Relaxed crystal structures

Ta3N4 (P4/mmm), relaxed in r2SCAN:
{"group": "P4/mmm", "cell": {"a": 3.029, "c": 8.814}, "sites": [["Ta", "1a", 0, 0, 0], ["Ta", "2h", 0.5, 0.5, 0.2901], ["N", "1c", 0.5, 0.5, 0], ["N", "1d", 0.5, 0.5, 0.5], ["N", "2g", 0, 0, 0.2508]]}

Ta3N4 (Pnnm), relaxed in r2SCAN:
{"group": "Pnnm", "cell": {"a": 5.198, "b": 10.27, "c": 3.011}, "sites": [["Ta", "2a", 0, 0, 0], ["Ta", "4g", 0.3622, 0.2383, 0], ["N", "4g", 0.7069, 0.1351, 0], ["N", "4g", 0.6806, 0.3845, 0]]}

Ta3N4 (I4/mmm), relaxed in r2SCAN:
{"group": "I4/mmm", "cell": {"a": 4.272, "c": 8.55}, "sites": [["Ta", "2b", 0, 0, 0.5], ["Ta", "4d", 0, 0.5, 0.25], ["N", "4c", 0, 0.5, 0], ["N", "4e", 0, 0, 0.2465]]}

Ta3N4 (Cmcm), relaxed in r2SCAN:
{"group": "Cmcm", "cell": {"a": 2.97, "b": 10.209, "c": 9.993}, "sites": [["Ta", "4c", 0, 0.3557, 0.25], ["Ta", "8f", 0, 0.1251, 0.0852], ["N", "4c", 0, 0.0076, 0.25], ["N", "4b", 0, 0.5, 0], ["N", "8f", 0, 0.2251, 0.6165]]}

Ta3N4 (Cmmm), relaxed in r2SCAN:
{"group": "Cmmm", "cell": {"a": 8.468, "b": 6.128, "c": 3.093}, "sites": [["Ta", "2b", 0.5, 0, 0], ["Ta", "4f", 0.25, 0.25, 0.5], ["N", "4g", 0.2461, 0, 0], ["N", "4j", 0, 0.2662, 0.5]]}

Ta3N4 (Amm2), relaxed in r2SCAN:
{"group": "Amm2", "cell": {"a": 2.919, "b": 2.992, "c": 16.634}, "sites": [["Ta", "2a", 0, 0, 0.59], ["Ta", "2a", 0, 0, 0.2481], ["Ta", "2b", 0.5, 0, 0.9166], ["N", "2a", 0, 0, 0.0066], ["N", "2b", 0.5, 0, 0.1446], ["N", "2b", 0.5, 0, 0.7832], ["N", "2a", 0, 0, 0.3816]]}

Ta3N4 (I-4m2), relaxed in r2SCAN:
{"group": "I-4m2", "cell": {"a": 2.952, "c": 166.635}, "sites": [["Ta", "4f", 0, 0.5, 0.8691], ["Ta", "4f", 0, 0.5, 0.904], ["Ta", "4f", 0, 0.5, 0.9388], ["Ta", "4f", 0, 0.5, 0.9737], ["Ta", "4f", 0, 0.5, 0.0085], ["Ta", "4f", 0, 0.5, 0.0433], ["Ta", "4f", 0, 0.5, 0.0782], ["Ta", "4f", 0, 0.5, 0.113], ["Ta", "4f", 0, 0.5, 0.1479], ["Ta", "4f", 0, 0.5, 0.8349], ["Ta", "4f", 0, 0.5, 0.8043], ["Ta", "4f", 0, 0.5, 0.7739], ["Ta", "4e", 0, 0, 0.6805], ["Ta", "4e", 0, 0, 0.7109], ["Ta", "4e", 0, 0, 0.7417], ["N", "4f", 0, 0.5, 0.8558], ["N", "4f", 0, 0.5, 0.8906], ["N", "4f", 0, 0.5, 0.9254], ["N", "4f", 0, 0.5, 0.9603], ["N", "4f", 0, 0.5, 0.9951], ["N", "4f", 0, 0.5, 0.0299], ["N", "4f", 0, 0.5, 0.0648], ["N", "4f", 0, 0.5, 0.0996], ["N", "4f", 0, 0.5, 0.1344], ["N", "4e", 0, 0, 0.0174], ["N", "4e", 0, 0, 0.0522], ["N", "4e", 0, 0, 0.0871], ["N", "4e", 0, 0, 0.1219], ["N", "4e", 0, 0, 0.1567], ["N", "4f", 0, 0.5, 0.1705], ["N", "4f", 0, 0.5, 0.2007], ["N", "4f", 0, 0.5, 0.2311], ["N", "4e", 0, 0, 0.1856], ["N", "4e", 0, 0, 0.2159], ["N", "4e", 0, 0, 0.2451]]}

Ta3N4 (Pnma), relaxed in r2SCAN:
{"group": "Pnma", "cell": {"a": 10.556, "b": 2.913, "c": 9.369}, "sites": [["Ta", "4c", 0.3753, 0.25, 0.7484], ["Ta", "4c", 0.1273, 0.25, 0.9078], ["Ta", "4c", 0.3707, 0.25, 0.0667], ["N", "4c", 0.0223, 0.25, 0.1195], ["N", "4c", 0.28, 0.25, 0.545], ["N", "4c", 0.0661, 0.25, 0.4038], ["N", "4c", 0.2844, 0.25, 0.2683]]}

Ta3N4 (P21/m), relaxed in r2SCAN:
{"group": "P2_1/m", "cell": {"a": 6.014, "b": 2.911, "c": 8.37, "beta": 100.32}, "sites": [["Ta", "2e", 0.4192, 0.25, 0.6712], ["Ta", "2e", 0.9148, 0.25, 0.6699], ["Ta", "2e", 0.7463, 0.25, 0.9847], ["N", "2e", 0.351, 0.25, 0.4063], ["N", "2e", 0.8499, 0.25, 0.3956], ["N", "2e", 0.5051, 0.25, 0.1355], ["N", "2e", 0.0627, 0.25, 0.1361]]}

Ta3N4 (C2/c), relaxed in r2SCAN:
{"group": "C2/c", "cell": {"a": 8.356, "b": 8.357, "c": 16.654, "beta": 97.21}, "sites": [["Ta", "8f", 0.0604, 0.8125, 0.9913], ["Ta", "8f", 0.3102, 0.0624, 0.9909], ["Ta", "8f", 0.897, 0.9368, 0.8351], ["Ta", "8f", 0.1471, 0.1864, 0.8344], ["Ta", "8f", 0.1456, 0.6882, 0.8351], ["Ta", "8f", 0.395, 0.9386, 0.8344], ["N", "8f", 0.1371, 0.938, 0.7965], ["N", "8f", 0.3861, 0.187, 0.7965], ["N", "8f", 0.8884, 0.188, 0.8014], ["N", "8f", 0.1373, 0.437, 0.8015], ["N", "8f", 0.0591, 0.0493, 0.9319], ["N", "8f", 0.3086, 0.2989, 0.9319], ["N", "8f", 0.2823, 0.8261, 0.9318], ["N", "8f", 0.5319, 0.0757, 0.9319]]}

Ta3N4 (Pnma), relaxed in r2SCAN:
{"group": "Pnma", "cell": {"a": 9.162, "b": 2.978, "c": 10.808}, "sites": [["Ta", "4c", 0.7313, 0.25, 0.6364], ["Ta", "4c", 0.3912, 0.25, 0.1048], ["Ta", "4c", 0.4092, 0.25, 0.6192], ["N", "4c", 0.2087, 0.25, 0.2221], ["N", "4c", 0.128, 0.25, 0.4589], ["N", "4c", 0.5451, 0.25, 0.7765], ["N", "4c", 0.4206, 0.25, 0.4257]]}

Ta3N4 (Pnma), relaxed in r2SCAN:
{"group": "Pnma", "cell": {"a": 16.47, "b": 2.911, "c": 6.013}, "sites": [["Ta", "4c", 0.0849, 0.25, 0.1277], ["Ta", "4c", 0.0856, 0.25, 0.6235], ["Ta", "4c", 0.2424, 0.25, 0.3747], ["N", "4c", 0.0468, 0.75, 0.3744], ["N", "4c", 0.0522, 0.75, 0.876], ["N", "4c", 0.1819, 0.75, 0.1533], ["N", "4c", 0.1823, 0.75, 0.596]]}
